Relaxed surfaces of FSi9C9 (P3m1)

Miller indices refer to the conventional cell with roughly a = 3.1 Å, c = 48.6 Å. A slab's termination, or an adsorbate's site, needn't be the most stable one. Unless it was free, the lattice is the bulk crystal's, which may come from another functional.

A (0001) slab (18 C, 2 F and 18 Si atoms), relaxed in r2SCAN+rVV10 with the first 30 atoms held:
38
Lattice="3.0755 0 0 -1.5378 2.6635 0 0 0 60.0033" pbc="T T F"
Si 0 1.776 11.337
C 0 1.776 13.221
Si 1.538 0.888 13.847
C 1.538 0.888 15.732
Si 0 0 16.364
C 0 0 18.255
Si 1.538 0.888 18.881
C 1.538 0.888 20.767
Si 0 1.776 21.394
C 0 1.776 23.279
Si 0 0 23.911
C 0 0 25.802
Si 0 1.776 26.428
C 0 1.776 28.313
Si 1.538 0.888 28.941
C 1.538 0.888 30.826
Si 0 0 31.458
C 0 0 33.349
Si 1.538 0.888 33.975
C 1.538 0.888 35.86
Si 0 1.776 36.487
C 0 1.776 38.373
Si 0 0 39.005
C 0 0 40.896
Si 0 1.776 41.521
C 0 1.776 43.407
Si 1.538 0.888 44.034
C 1.538 0.888 45.919
Si 0 0 46.552
C 0 0 48.443
F 1.538 0.888 6.859
Si 1.538 0.888 8.44
C 0 0 9.055
C 0 0 10.691
Si 1.538 0.888 49.07
C 1.538 0.888 50.96
Si 0 1.776 51.563
F 0 1.776 53.143

A (0001) slab (36 C, 4 F and 36 Si atoms), relaxed in r2SCAN+rVV10 with the first 39 atoms held:
76
Lattice="3.0755 0 0 -1.5378 2.6635 0 0 0 108.5634" pbc="T T F"
C 1.538 0.888 30.826
Si 0 0 31.458
C 0 0 33.349
Si 1.538 0.888 33.975
C 1.538 0.888 35.86
Si 0 1.776 36.487
C 0 1.776 38.373
Si 0 0 39.005
C 0 0 40.896
Si 0 1.776 41.521
C 0 1.776 43.407
Si 1.538 0.888 44.034
C 1.538 0.888 45.919
Si 0 0 46.552
C 0 0 48.443
Si 1.538 0.888 49.069
C 1.538 0.888 50.961
Si 0 1.776 51.562
F 0 1.776 53.143
F 1.538 0.888 55.42
Si 1.538 0.888 57
C 0 0 57.617
C 0 0 59.252
Si 0 1.776 59.897
C 0 1.776 61.781
Si 1.538 0.888 62.407
C 1.538 0.888 64.292
Si 0 0 64.925
C 0 0 66.816
Si 1.538 0.888 67.441
C 1.538 0.888 69.327
Si 0 1.776 69.954
C 0 1.776 71.839
Si 0 0 72.471
C 0 0 74.362
Si 0 1.776 74.988
C 0 1.776 76.873
Si 1.538 0.888 77.501
C 1.538 0.888 79.386
F 1.538 0.888 6.87
Si 1.538 0.888 8.451
C 0 0 9.066
C 0 0 10.701
Si 0 1.776 11.347
C 0 1.776 13.23
Si 1.538 0.888 13.857
C 1.538 0.888 15.741
Si 0 0 16.374
C 0 0 18.263
Si 1.538 0.888 18.889
C 1.538 0.888 20.773
Si 0 1.776 21.401
C 0 1.776 23.284
Si 0 0 23.917
C 0 0 25.806
Si 0 1.776 26.432
C 0 1.776 28.315
Si 1.538 0.888 28.943
Si 0 0 80.019
C 0 0 81.909
Si 1.538 0.888 82.536
C 1.538 0.888 84.42
Si 0 1.776 85.049
C 0 1.776 86.933
Si 0 0 87.566
C 0 0 89.456
Si 0 1.776 90.082
C 0 1.776 91.967
Si 1.538 0.888 92.595
C 1.538 0.888 94.479
Si 0 0 95.112
C 0 0 97.002
Si 1.538 0.888 97.629
C 1.538 0.888 99.519
Si 0 1.776 100.121
F 0 1.776 101.702
